Relaxed structures from a DFT study of the reaction N-Hf(C5H5)(NMe2)2* + N2H4 → N-Hf(C5H5)(NMe2)(NHNH2)* + HNMe2 (co-reactant's ligand exchange; following N-H* + HfCp(NMe2)3 → N-Hf(C5H5)(NMe2)2* + HNMe2; the grafted Hf is bonded to one NH of the surface) on β-Si3N4(0001) with 6.0 NH2 and 6.0 NH per nm²

They can include metastable forms and reference structures, such as a clean host or a free molecule. Learned potentials proposed many of the starting structures, and made any amorphous part.

A slab (C9H65HfN73Si45), relaxed in r2SCAN+rVV10 with the first 60 atoms held:
193
Lattice="13.1581 0 0 -6.5791 11.3953 0 0 0 27.5" pbc="T T F"
H 10.907 0.976 6
H 6.859 1.361 6
H 1.971 1.461 6
H 4.328 4.775 6
H 0.28 5.159 6
H 8.55 5.26 6
H -2.251 8.573 6
H 6.859 8.958 6
H 1.971 9.058 6
H 4.546 1.866 6.36
H -0.657 2.727 6.36
H 9.269 3.005 6.359
H -2.033 5.664 6.36
H 5.922 6.525 6.36
H 2.689 6.803 6.359
H 4.546 9.463 6.36
H -0.657 10.323 6.36
H -3.89 10.602 6.359
N 8.772 0 7.197
Si 10.487 0.212 7.197
Si 7.731 1.379 7.197
Si 1.52 2.207 7.197
N -0.203 2.392 7.197
N 4.609 2.426 7.197
N 8.752 2.779 7.197
N 2.193 3.798 7.197
Si 3.908 4.011 7.197
Si 1.152 5.177 7.197
Si 8.099 6.006 7.197
N -1.97 6.225 7.197
N 6.376 6.191 7.197
N 2.173 6.577 7.197
N -4.386 7.597 7.197
Si -2.672 7.809 7.197
Si 7.731 8.975 7.197
Si 1.52 9.804 7.197
N -0.203 9.989 7.197
N 4.609 10.023 7.197
N -4.406 10.375 7.197
N 4.386 0 8.649
N 10.985 1.02 8.649
N 1.97 1.372 8.649
N 6.783 1.406 8.649
Si 5.059 1.591 8.649
Si -1.152 2.42 8.649
Si 9.251 3.586 8.649
N -2.193 3.799 8.649
N 4.406 4.818 8.649
N 0.203 5.205 8.649
N 8.549 5.171 8.649
Si -1.52 5.389 8.649
Si 5.427 6.218 8.649
Si 2.672 7.384 8.649
N 4.386 7.597 8.649
N -2.173 8.617 8.649
N 1.97 8.969 8.649
N 6.782 9.003 8.649
Si 5.059 9.188 8.649
Si -1.152 10.017 8.649
Si -3.908 11.183 8.649
Si 10.49 0.199 10.097
Si 7.74 1.389 10.101
Si 1.507 2.209 10.1
N -0.217 2.394 10.092
N 4.614 2.412 10.092
N 8.762 2.791 10.094
N 2.193 3.801 10.13
Si 3.913 3.998 10.099
Si 1.16 5.193 10.103
Si 8.085 6.007 10.101
N -1.96 6.212 10.096
N 6.359 6.191 10.096
N 2.18 6.597 10.101
N -4.386 7.598 10.128
Si -2.665 7.796 10.098
Si 7.736 8.986 10.1
Si 1.507 9.8 10.116
N -0.218 9.986 10.095
N 4.611 10.006 10.095
N -4.402 10.388 10.093
N 2.192 11.392 10.131
N 10.989 1.006 11.543
Si 5.073 1.579 11.547
N -2.167 8.6 11.549
N 1.954 1.375 11.552
N 6.792 1.423 11.551
Si -1.162 2.408 11.552
Si 9.251 3.606 11.554
N -2.188 3.802 11.649
N 4.412 4.796 11.555
N 0.221 5.224 11.56
N 8.535 5.177 11.553
Si -1.5 5.389 11.56
Si 5.416 6.203 11.557
Si 2.658 7.404 11.57
N 1.939 8.975 11.59
N 6.787 9.013 11.552
Si 5.068 9.183 11.557
Si -1.163 10.004 11.554
Si -3.916 11.196 11.553
N -2.197 11.39 11.642
N 4.381 7.594 11.664
N -0.155 2.409 12.931
N 4.559 2.433 12.931
N 8.754 2.738 12.935
N 6.426 6.207 12.937
N -2.009 6.259 12.944
N -0.17 10.038 12.946
N 4.554 10.058 12.937
N -4.418 10.324 12.935
Si 10.467 0.243 13.007
Si 7.723 1.379 13.012
Si 1.538 2.201 13.016
Si 3.904 4.006 13.01
Si 1.144 5.146 13.025
Si 8.122 6.002 13.022
N 2.18 6.515 12.961
Si -2.689 7.828 13.007
Si 7.72 8.954 13.009
Si 1.525 9.822 13.072
N 8.765 0.015 13.172
N 2.2 3.79 13.182
N 8.767 7.595 13.163
H 4.141 1.801 13.613
H 9.508 2.685 13.62
H -0.498 3.083 13.615
H -2.449 5.625 13.613
H 2.974 6.413 13.595
H 6.092 6.884 13.621
H 4.165 9.43 13.636
H -3.657 10.265 13.612
H -0.516 10.739 13.6
H 1.794 8 14.333
N 10.887 1.153 14.407
N 6.73 1.334 14.429
N 2.099 1.373 14.427
N 4.374 4.896 14.411
N 0.145 5.038 14.418
N 8.7 5.205 14.433
N -2.287 8.751 14.404
N 6.717 8.885 14.426
H 6.063 2.087 14.529
H 5.361 5.08 14.521
H -1.324 9.022 14.539
N 1.944 8.997 14.537
H 1.785 0.424 14.568
H 11.87 1.332 14.557
H 8.42 4.261 14.643
H -0.591 5.699 14.599
H 6.096 9.673 14.557
H 10.454 0.732 15.223
H 7.271 1.217 15.276
H 2.051 1.913 15.28
H 3.96 4.583 15.278
H 0.535 4.668 15.27
H 8.84 5.776 15.255
H -2.737 8.432 15.254
H 7.243 8.688 15.269
H 4.621 7.29 15.562
H 2.204 6.148 15.844
H -0.219 10.507 15.771
H -1.179 7.251 15.864
C 4.001 7.327 16.446
C 2.73 6.717 16.596
Hf 2.321 9.182 16.558
H 5.339 10.44 16.649
N -1.289 6.866 16.798
H -1.458 9.817 16.828
C -0.484 10.331 16.814
H 11.642 0.755 16.968
N 3.317 10.953 16.985
H 9.483 1.637 17.07
N -2.662 7.109 17.167
C 4.738 11.136 17.236
H -0.643 11.316 17.282
H 8.096 0.583 17.404
H -0.66 7.409 17.382
C 9.172 0.693 17.543
N 0.537 9.568 17.507
C 4.293 8.014 17.644
H -2.956 6.332 17.747
H -2.743 7.949 17.734
C 2.246 7.027 17.888
H 5.191 8.572 17.852
H 1.3 6.706 18.297
H 4.987 10.996 18.301
C 3.209 7.834 18.535
H 9.355 0.801 18.625
C 0.152 9.4 18.889
H -0.83 8.9 18.983
H 0.881 8.813 19.445
H 0.047 10.371 19.396
H 3.139 8.245 19.532

A slab (C9H65HfN73Si45), relaxed in r2SCAN+rVV10 with the first 60 atoms held:
193
Lattice="13.1581 0 0 -6.5791 11.3953 0 0 0 27.5" pbc="T T F"
H 10.907 0.976 6
H 6.859 1.361 6
H 1.971 1.461 6
H 4.328 4.775 6
H 0.28 5.159 6
H 8.55 5.26 6
H -2.251 8.573 6
H 6.859 8.958 6
H 1.971 9.058 6
H 4.546 1.866 6.36
H -0.657 2.727 6.36
H 9.269 3.005 6.359
H -2.033 5.664 6.36
H 5.922 6.525 6.36
H 2.689 6.803 6.359
H 4.546 9.463 6.36
H -0.657 10.323 6.36
H -3.89 10.602 6.359
N 8.772 0 7.197
Si 10.487 0.212 7.197
Si 7.731 1.379 7.197
Si 1.52 2.207 7.197
N -0.203 2.392 7.197
N 4.609 2.426 7.197
N 8.752 2.779 7.197
N 2.193 3.798 7.197
Si 3.908 4.011 7.197
Si 1.152 5.177 7.197
Si 8.099 6.006 7.197
N -1.97 6.225 7.197
N 6.376 6.191 7.197
N 2.173 6.577 7.197
N -4.386 7.597 7.197
Si -2.672 7.809 7.197
Si 7.731 8.975 7.197
Si 1.52 9.804 7.197
N -0.203 9.989 7.197
N 4.609 10.023 7.197
N -4.406 10.375 7.197
N 4.386 0 8.649
N 10.985 1.02 8.649
N 1.97 1.372 8.649
N 6.783 1.406 8.649
Si 5.059 1.591 8.649
Si -1.152 2.42 8.649
Si 9.251 3.586 8.649
N -2.193 3.799 8.649
N 4.406 4.818 8.649
N 0.203 5.205 8.649
N 8.549 5.171 8.649
Si -1.52 5.389 8.649
Si 5.427 6.218 8.649
Si 2.672 7.384 8.649
N 4.386 7.597 8.649
N -2.173 8.617 8.649
N 1.97 8.969 8.649
N 6.782 9.003 8.649
Si 5.059 9.188 8.649
Si -1.152 10.017 8.649
Si -3.908 11.183 8.649
Si 10.488 0.199 10.091
Si 7.738 1.385 10.1
Si 1.509 2.207 10.101
N -0.214 2.396 10.089
N 4.613 2.409 10.096
N 8.757 2.79 10.09
N 2.193 3.8 10.13
Si 3.914 3.996 10.099
Si 1.159 5.191 10.1
Si 8.084 6.009 10.1
N -1.966 6.212 10.092
N 6.357 6.195 10.097
N 2.18 6.596 10.1
N -4.387 7.599 10.132
Si -2.664 7.799 10.101
Si 7.736 8.987 10.101
Si 1.508 9.799 10.12
N -0.218 9.981 10.101
N 4.613 10.007 10.095
N -4.399 10.387 10.095
N 2.193 11.391 10.125
N 10.991 1.013 11.527
N 6.792 1.414 11.547
Si -1.162 2.413 11.545
N 0.21 5.219 11.548
N 1.959 1.369 11.553
Si 5.078 1.577 11.555
Si 9.239 3.601 11.55
N 10.96 3.797 11.644
N 4.407 4.802 11.554
N 8.528 5.176 11.55
Si -1.511 5.383 11.552
Si 5.41 6.209 11.555
Si 2.654 7.408 11.566
N -2.166 8.595 11.559
N 1.95 8.979 11.592
N 6.785 9.013 11.556
Si 5.066 9.194 11.562
Si -1.147 9.995 11.574
Si -3.905 11.191 11.558
N 4.379 7.602 11.676
N -2.186 11.383 11.659
N -0.152 2.416 12.922
N 4.574 2.446 12.936
N 8.719 2.75 12.933
N -2.025 6.243 12.935
N 6.418 6.214 12.938
N 4.575 10.086 12.946
N -4.408 10.312 12.94
Si 10.464 0.267 12.99
Si 7.711 1.373 13.02
Si 1.54 2.199 13.014
Si 3.895 4.005 13.006
Si 1.13 5.143 13.011
Si 8.113 5.995 13.017
N 2.171 6.51 12.951
Si -2.693 7.812 13.011
Si 7.724 8.947 13.006
N -0.147 10.001 12.97
Si 1.558 9.815 13.096
N 8.773 0.023 13.151
N 2.192 3.791 13.173
N 8.761 7.585 13.173
H 2.99 6.339 13.534
H 4.188 1.815 13.637
H 9.482 2.697 13.609
H -0.486 3.106 13.596
H -2.432 5.607 13.619
H 6.088 6.891 13.622
H 4.102 9.472 13.611
H -3.643 10.248 13.614
H -0.498 10.69 13.636
N 10.866 1.248 14.346
N 6.752 1.263 14.437
N 2.099 1.375 14.425
N 4.339 4.919 14.408
N 0.109 5.034 14.399
N 8.667 5.177 14.434
H 2.081 8.046 14.383
N -2.271 8.724 14.408
N 6.716 8.913 14.439
H 6.064 9.691 14.443
H 11.829 1.473 14.54
H 5.329 5.1 14.514
H -1.296 8.966 14.498
N 2.13 9.056 14.542
H 1.804 0.418 14.559
H 8.358 4.228 14.588
H -0.53 5.797 14.568
H 6.111 1.993 14.702
H 7.18 0.784 15.223
H 10.338 1.04 15.177
H 0.592 4.771 15.246
H 3.782 6.887 15.172
H 2.041 1.906 15.282
H 3.943 4.608 15.286
H 8.632 5.727 15.281
H -2.643 8.376 15.281
H 7.296 8.95 15.271
H 4.934 7.908 15.613
H 5.334 10.987 15.905
N 4.069 7.48 15.952
H -0.133 9.058 16.046
H -1.002 10.605 16.017
H 1.671 6.549 16.075
Hf 2.588 9.413 16.578
C -0.322 9.974 16.608
C 4.809 10.722 16.808
N 0.925 10.658 16.905
N 4.366 6.539 17.017
H 0.168 6.676 16.99
H 9.991 1.044 17.103
C 1.269 6.673 17.081
H 6.388 1.02 17.248
H 5.361 6.55 17.209
C 10.369 0.088 17.43
H 5.758 8.81 17.41
H -0.858 9.692 17.529
C 5.028 9.58 17.603
C 7.189 0.421 17.711
H 1.541 5.774 17.66
N 1.755 7.885 17.698
H 8.045 1.079 17.846
H 3.879 6.906 17.833
C 3.396 10.806 18.609
H 6.816 0.142 18.712
C 4.159 9.629 18.711
H 0.105 7.981 19.019
C 1.205 8.03 19.026
H 2.634 11.13 19.299
H 4.074 8.885 19.489
H 1.484 8.987 19.467
H 1.551 7.23 19.701

A slab (C9H65HfN73Si45), relaxed in r2SCAN+rVV10 with the first 60 atoms held:
193
Lattice="13.1581 0 0 -6.5791 11.3953 0 0 0 27.5" pbc="T T F"
H 10.907 0.976 6
H 6.859 1.361 6
H 1.971 1.461 6
H 4.328 4.775 6
H 0.28 5.159 6
H 8.55 5.26 6
H -2.251 8.573 6
H 6.859 8.958 6
H 1.971 9.058 6
H 4.546 1.866 6.36
H -0.657 2.727 6.36
H 9.268 3.005 6.359
H -2.033 5.664 6.36
H 5.922 6.525 6.36
H 2.69 6.803 6.359
H 4.546 9.463 6.36
H -0.657 10.323 6.36
H -3.89 10.602 6.359
N 8.772 0 7.197
Si 10.487 0.212 7.197
Si 7.731 1.378 7.197
Si 1.52 2.207 7.197
N -0.203 2.392 7.197
N 4.609 2.426 7.197
N 8.752 2.779 7.197
N 2.193 3.798 7.197
Si 3.908 4.011 7.197
Si 1.152 5.177 7.197
Si 8.099 6.006 7.197
N -1.97 6.225 7.197
N 6.376 6.19 7.197
N 2.173 6.577 7.197
N -4.386 7.597 7.197
Si -2.672 7.809 7.197
Si 7.731 8.975 7.197
Si 1.52 9.804 7.197
N -0.203 9.989 7.197
N 4.609 10.023 7.197
N -4.406 10.375 7.197
N 4.386 0 8.649
N 10.985 1.02 8.649
N 1.97 1.372 8.649
N 6.782 1.406 8.649
Si 5.059 1.591 8.649
Si -1.152 2.42 8.649
Si 9.251 3.586 8.649
N -2.193 3.798 8.649
N 4.406 4.818 8.649
N 0.203 5.205 8.649
N 8.549 5.171 8.649
Si -1.52 5.39 8.649
Si 5.427 6.218 8.649
Si 2.672 7.384 8.649
N 4.386 7.597 8.649
N -2.173 8.617 8.649
N 1.97 8.969 8.649
N 6.782 9.003 8.649
Si 5.059 9.188 8.649
Si -1.152 10.017 8.649
Si -3.908 11.183 8.649
Si 10.49 0.199 10.102
Si 7.739 1.388 10.101
Si 1.506 2.207 10.103
N -0.218 2.389 10.094
N 4.614 2.412 10.091
N 8.762 2.791 10.091
N 2.193 3.799 10.133
Si 3.915 3.997 10.1
Si 1.161 5.191 10.099
Si 8.085 6.007 10.102
N -1.962 6.213 10.092
N 6.36 6.19 10.096
N 2.181 6.593 10.096
N -4.388 7.598 10.134
Si -2.665 7.799 10.102
Si 7.734 8.987 10.103
Si 1.505 9.799 10.117
N -0.219 9.987 10.096
N 4.614 10.007 10.097
N -4.401 10.387 10.093
N 2.192 11.392 10.134
Si 5.073 1.579 11.546
Si 9.257 3.601 11.548
Si -1.501 5.386 11.549
N 10.987 0.999 11.557
N 1.949 1.372 11.555
N 6.793 1.43 11.553
Si -1.162 2.401 11.555
N -2.184 3.799 11.642
N 4.416 4.795 11.556
N 0.218 5.221 11.552
N 8.535 5.173 11.556
Si 5.413 6.207 11.555
Si 2.659 7.405 11.561
N -2.166 8.598 11.556
N 1.935 8.972 11.586
N 6.789 9.02 11.558
Si 5.067 9.186 11.562
Si -1.161 10.006 11.559
Si -3.913 11.197 11.552
N -2.196 11.391 11.638
N 4.38 7.596 11.655
N -0.158 2.406 12.938
N 4.541 2.43 12.923
N 8.784 2.722 12.926
N 6.425 6.231 12.934
N -2.024 6.251 12.929
N 2.195 6.49 12.938
N -0.168 10.041 12.946
N 4.547 10.051 12.947
N -4.404 10.321 12.936
Si 10.459 0.233 13.024
Si 7.726 1.38 13.014
Si 1.535 2.194 13.024
Si 3.899 4.006 13.011
Si 1.142 5.137 13.012
Si 8.119 6.01 13.014
Si -2.683 7.828 13.018
Si 7.724 8.961 13.016
Si 1.525 9.803 13.083
N 8.757 0.007 13.192
N 2.195 3.785 13.19
N -4.387 7.599 13.183
H 4.128 1.797 13.607
H 9.549 2.648 13.598
H -0.504 3.077 13.623
H -2.443 5.608 13.599
H 2.995 6.392 13.566
H 6.09 6.916 13.61
H 4.136 9.42 13.634
H -3.647 10.282 13.618
H -0.537 10.69 13.638
H 1.849 7.936 14.225
N 10.877 1.142 14.434
N 2.095 1.369 14.434
N 6.723 1.434 14.418
H 6.041 2.182 14.417
N 4.387 4.898 14.405
N 0.111 5.06 14.397
N 8.658 5.173 14.438
N -2.239 8.724 14.423
N 6.722 8.902 14.429
H 8.389 4.197 14.484
H 5.373 5.108 14.477
H -0.542 5.821 14.52
N 1.966 8.921 14.492
H 6.075 9.673 14.533
H 1.776 0.424 14.589
H 11.859 1.316 14.596
H -1.255 8.902 14.575
H 10.43 0.743 15.254
H 7.258 1.45 15.278
H 2.069 1.915 15.284
H 4.015 4.57 15.286
H 0.56 4.822 15.271
H 8.387 5.651 15.29
H -2.707 8.458 15.279
H 7.245 8.754 15.283
H 2.291 6.012 15.569
H -2.658 6.096 15.677
H 0.531 10.902 15.838
H -1.149 10.473 16.105
H 4.6 7.183 16.212
H -1.347 6.893 16.253
H -1.532 4.38 16.392
N -2.135 6.313 16.523
C 2.499 6.505 16.502
H 5.048 9.639 16.476
Hf 2.084 8.968 16.573
C -0.188 10.62 16.616
H 5.201 11.385 16.686
C 3.724 7.134 16.844
N -1.602 5.108 17.1
C 4.714 10.482 17.084
N 3.268 10.592 17.072
H 6.278 0.095 17.281
N 0.262 9.439 17.325
H 9.839 1.263 17.535
H 0.58 6.3 17.609
C 1.595 6.675 17.572
H -2.27 4.792 17.791
C 9.431 0.308 17.904
H 8.345 0.396 17.93
H -1.685 8.85 17.882
C 3.574 7.683 18.14
H 5.106 10.339 18.105
C -0.694 9.027 18.324
C 2.261 7.411 18.582
H 4.322 8.235 18.687
H -0.383 8.104 18.809
H 9.78 0.194 18.943
H -0.816 9.799 19.098
H 1.839 7.723 19.526

A slab (C9H61HfN71Si45), relaxed in r2SCAN+rVV10 with the first 60 atoms held:
187
Lattice="13.1581 0 0 -6.5791 11.3953 0 0 0 27.5" pbc="T T F"
H 10.907 0.976 6
H 6.859 1.361 6
H 1.971 1.461 6
H 4.328 4.775 6
H 0.28 5.159 6
H 8.55 5.26 6
H -2.251 8.573 6
H 6.859 8.958 6
H 1.971 9.058 6
H 4.546 1.866 6.36
H -0.657 2.727 6.36
H 9.268 3.005 6.359
H -2.033 5.664 6.36
H 5.922 6.525 6.36
H 2.69 6.803 6.359
H 4.546 9.463 6.36
H -0.657 10.323 6.36
H -3.89 10.602 6.359
N 8.772 0 7.197
Si 10.487 0.212 7.197
Si 7.731 1.378 7.197
Si 1.52 2.207 7.197
N -0.203 2.392 7.197
N 4.609 2.426 7.197
N 8.752 2.779 7.197
N 2.193 3.798 7.197
Si 3.908 4.011 7.197
Si 1.152 5.177 7.197
Si 8.099 6.006 7.197
N -1.97 6.225 7.197
N 6.376 6.19 7.197
N 2.173 6.577 7.197
N -4.386 7.597 7.197
Si -2.672 7.809 7.197
Si 7.731 8.975 7.197
Si 1.52 9.804 7.197
N -0.203 9.989 7.197
N 4.609 10.023 7.197
N -4.406 10.375 7.197
N 4.386 0 8.649
N 10.985 1.02 8.649
N 1.97 1.372 8.649
N 6.782 1.406 8.649
Si 5.059 1.591 8.649
Si -1.152 2.42 8.649
Si 9.251 3.586 8.649
N -2.193 3.798 8.649
N 4.406 4.818 8.649
N 0.203 5.205 8.649
N 8.549 5.171 8.649
Si -1.52 5.39 8.649
Si 5.427 6.218 8.649
Si 2.672 7.384 8.649
N 4.386 7.597 8.649
N -2.173 8.617 8.649
N 1.97 8.969 8.649
N 6.782 9.003 8.649
Si 5.059 9.188 8.649
Si -1.152 10.017 8.649
Si -3.908 11.183 8.649
Si 10.49 0.199 10.101
Si 7.739 1.389 10.101
Si 1.506 2.206 10.103
N -0.218 2.389 10.094
N 4.613 2.412 10.091
N 8.761 2.79 10.091
N 2.193 3.799 10.134
Si 3.914 3.997 10.1
Si 1.161 5.191 10.1
Si 8.085 6.007 10.101
N -1.961 6.213 10.094
N 6.359 6.191 10.095
N 2.181 6.594 10.097
N -4.387 7.598 10.133
Si -2.665 7.798 10.103
Si 7.735 8.987 10.102
Si 1.505 9.799 10.116
N -0.219 9.986 10.097
N 4.614 10.007 10.097
N -4.401 10.388 10.094
N 2.191 11.392 10.134
Si 5.072 1.579 11.546
Si 9.257 3.603 11.547
N 10.988 0.999 11.554
N 1.948 1.372 11.557
N 6.792 1.429 11.552
Si -1.163 2.402 11.553
N -2.184 3.798 11.637
N 4.414 4.796 11.556
N 0.219 5.223 11.554
N 8.534 5.174 11.553
Si -1.501 5.384 11.552
Si 5.415 6.207 11.555
Si 2.66 7.406 11.56
N -2.166 8.597 11.56
N 1.936 8.973 11.586
N 6.791 9.019 11.559
Si 5.069 9.186 11.561
Si -1.161 10.004 11.561
Si -3.913 11.196 11.554
N -2.196 11.39 11.64
N 4.382 7.596 11.656
N -0.161 2.411 12.937
N 4.536 2.431 12.922
N 8.782 2.722 12.921
N -2.019 6.244 12.933
N 6.428 6.227 12.932
N 2.195 6.497 12.941
N -0.168 10.036 12.949
N 4.546 10.052 12.943
N -4.399 10.316 12.938
Si 10.459 0.235 13.02
Si 7.726 1.382 13.012
Si 1.532 2.199 13.023
Si 3.896 4.008 13.01
Si 1.14 5.146 13.017
Si 8.122 6.004 13.017
Si -2.678 7.816 13.019
Si 7.728 8.956 13.015
Si 1.527 9.806 13.081
N 8.756 0.009 13.191
N 2.191 3.789 13.193
N -4.383 7.595 13.187
H 4.121 1.798 13.604
H 9.541 2.661 13.601
H -0.509 3.083 13.62
H -2.429 5.61 13.617
H 2.995 6.396 13.567
H 6.091 6.906 13.614
H 4.136 9.421 13.632
H -3.643 10.277 13.621
H -0.54 10.679 13.644
H 1.854 7.948 14.242
N 10.88 1.142 14.427
N 2.091 1.368 14.432
N 6.722 1.444 14.417
H 6.035 2.188 14.397
N 4.385 4.899 14.406
N 0.123 5.073 14.41
N 8.675 5.167 14.423
N -2.219 8.695 14.439
N 6.719 8.904 14.427
H 8.388 4.205 14.536
H 5.373 5.101 14.479
N 1.975 8.936 14.497
H 6.073 9.678 14.518
H 1.775 0.419 14.574
H 11.86 1.327 14.582
H -0.533 5.822 14.572
H -1.227 8.838 14.573
H 10.442 0.737 15.248
H 7.261 1.492 15.272
H 2.05 1.907 15.285
H 4.015 4.56 15.283
H 0.558 4.755 15.264
H 8.591 5.686 15.285
H -2.646 8.34 15.285
H 7.243 8.771 15.282
H 2.278 6.061 15.577
H 0.585 10.928 15.818
H -1.085 10.457 16.071
H 4.624 7.193 16.163
C 2.52 6.553 16.502
H 5.122 9.667 16.528
Hf 2.143 9.027 16.569
C -0.138 10.649 16.594
H 11.856 0.025 16.651
C 3.761 7.164 16.814
N 3.335 10.653 17.043
C 4.78 10.541 17.086
H 6.295 0.142 17.229
N 0.334 9.505 17.347
H 9.894 1.352 17.374
H 0.614 6.434 17.636
C 1.645 6.753 17.589
C 9.486 0.42 17.798
H 8.4 0.505 17.81
H -1.591 8.811 17.85
C 3.649 7.728 18.107
H 5.152 10.449 18.121
C -0.633 9.081 18.323
C 2.342 7.484 18.581
H 4.418 8.272 18.633
H 9.828 0.373 18.845
H -0.278 8.217 18.883
H -0.852 9.883 19.044
H 1.944 7.817 19.528

A slab (C7H58HfN72Si45), relaxed in r2SCAN+rVV10 with the first 60 atoms held:
183
Lattice="13.1581 0 0 -6.5791 11.3953 0 0 0 27.5" pbc="T T F"
H 10.907 0.976 6
H 6.859 1.361 6
H 1.971 1.461 6
H 4.328 4.775 6
H 0.28 5.159 6
H 8.55 5.26 6
H -2.251 8.573 6
H 6.859 8.958 6
H 1.971 9.058 6
H 4.546 1.866 6.36
H -0.657 2.727 6.36
H 9.269 3.005 6.359
H -2.033 5.664 6.36
H 5.922 6.525 6.36
H 2.689 6.803 6.359
H 4.546 9.463 6.36
H -0.657 10.323 6.36
H -3.89 10.602 6.359
N 8.772 0 7.197
Si 10.487 0.212 7.197
Si 7.731 1.379 7.197
Si 1.52 2.207 7.197
N -0.203 2.392 7.197
N 4.609 2.426 7.197
N 8.752 2.779 7.197
N 2.193 3.798 7.197
Si 3.908 4.011 7.197
Si 1.152 5.177 7.197
Si 8.099 6.006 7.197
N -1.97 6.225 7.197
N 6.376 6.191 7.197
N 2.173 6.577 7.197
N -4.386 7.597 7.197
Si -2.672 7.809 7.197
Si 7.731 8.975 7.197
Si 1.52 9.804 7.197
N -0.203 9.989 7.197
N 4.609 10.023 7.197
N -4.406 10.375 7.197
N 4.386 0 8.649
N 10.985 1.02 8.649
N 1.97 1.372 8.649
N 6.783 1.406 8.649
Si 5.059 1.591 8.649
Si -1.152 2.42 8.649
Si 9.251 3.586 8.649
N -2.193 3.799 8.649
N 4.406 4.818 8.649
N 0.203 5.205 8.649
N 8.549 5.171 8.649
Si -1.52 5.389 8.649
Si 5.427 6.218 8.649
Si 2.672 7.384 8.649
N 4.386 7.597 8.649
N -2.173 8.617 8.649
N 1.97 8.969 8.649
N 6.782 9.003 8.649
Si 5.059 9.188 8.649
Si -1.152 10.017 8.649
Si -3.908 11.183 8.649
Si 10.492 0.2 10.1
Si 7.738 1.387 10.103
Si 1.506 2.208 10.102
N -0.218 2.394 10.094
N 4.616 2.413 10.094
N 8.761 2.789 10.093
N 2.193 3.799 10.133
Si 3.914 3.998 10.101
Si 1.16 5.191 10.102
Si 8.085 6.007 10.101
N -1.962 6.21 10.095
N 6.36 6.192 10.095
N 2.18 6.594 10.097
N -4.386 7.598 10.13
Si -2.664 7.796 10.099
Si 7.737 8.987 10.099
Si 1.507 9.802 10.112
N -0.218 9.988 10.093
N 4.617 10.009 10.095
N -4.401 10.389 10.094
N 2.195 11.393 10.13
N 4.384 -0.001 11.643
N 10.997 0.999 11.552
N 1.949 1.373 11.557
N 6.796 1.42 11.553
Si 5.079 1.584 11.554
Si -1.162 2.407 11.555
Si 9.243 3.599 11.554
N 4.41 4.802 11.556
N 0.218 5.221 11.559
N 8.532 5.174 11.552
Si -1.504 5.381 11.555
Si 5.414 6.208 11.555
Si 2.662 7.408 11.56
N -2.165 8.597 11.552
N 1.943 8.976 11.576
N 6.792 9.016 11.555
Si 5.071 9.185 11.557
Si -1.162 10.007 11.554
Si -3.911 11.197 11.555
N 10.963 3.795 11.65
N 4.384 7.598 11.654
N -0.153 2.432 12.937
N 4.568 2.45 12.935
N 8.733 2.734 12.936
N -2.015 6.243 12.938
N 6.421 6.216 12.937
N 2.19 6.514 12.944
N -0.168 10.03 12.938
N 4.553 10.051 12.945
N -4.401 10.314 12.936
Si 10.462 0.238 13.014
Si 7.712 1.364 13.03
Si 1.541 2.207 13.02
Si 3.903 4.017 13.015
Si 1.149 5.157 13.019
Si 8.115 5.999 13.016
Si -2.68 7.815 13.008
Si 7.734 8.947 13.005
Si 1.525 9.809 13.062
N 8.768 0.007 13.173
N 2.198 3.796 13.188
N 8.776 7.586 13.174
H 4.18 1.817 13.633
H 9.479 2.709 13.628
H -0.474 3.142 13.596
H -2.44 5.611 13.616
H 2.975 6.432 13.591
H 6.087 6.892 13.623
H 4.108 9.414 13.605
H -3.636 10.257 13.609
H -0.514 10.711 13.613
N 10.921 1.114 14.416
N 6.741 1.272 14.438
N 2.098 1.371 14.427
N 4.352 4.913 14.431
N 0.143 5.088 14.425
N 8.67 5.174 14.432
H 1.812 7.997 14.358
N -2.242 8.727 14.404
N 6.725 8.874 14.413
H 1.793 0.415 14.547
H 11.844 1.502 14.527
H 5.338 5.113 14.533
H -0.527 5.836 14.546
H -1.267 8.971 14.499
N 1.964 8.996 14.506
H 6.035 9.61 14.458
H 8.337 4.232 14.584
H 6.087 1.997 14.68
H 7.114 0.764 15.233
H 10.361 1.065 15.258
H 2.021 1.898 15.286
H 3.976 4.518 15.284
H 0.636 4.887 15.284
H 8.614 5.725 15.277
H -2.637 8.404 15.276
H 7.243 8.789 15.278
H 4.822 10.695 15.514
H 2.701 6.353 15.834
N 4.428 10.206 16.321
H -1.331 10.801 16.37
H -0.639 9.18 16.464
Hf 2.286 9.474 16.505
C 2.536 6.926 16.734
H 0.318 7.024 16.889
H 5.151 9.775 16.888
C -0.641 10.161 16.943
N 0.696 10.714 16.986
N 3.514 11.052 17.028
C 1.287 7.293 17.285
H 6.518 1.249 17.382
H 4.611 7.391 17.361
C 3.549 7.488 17.538
H 10.541 0.251 17.713
H 8.245 1.036 17.697
C 7.276 0.543 17.755
H -1.069 10.034 17.953
C 1.529 8.084 18.435
C 2.93 8.209 18.589
H 7.037 0.364 18.817
H 0.779 8.526 19.073
H 3.433 8.759 19.371
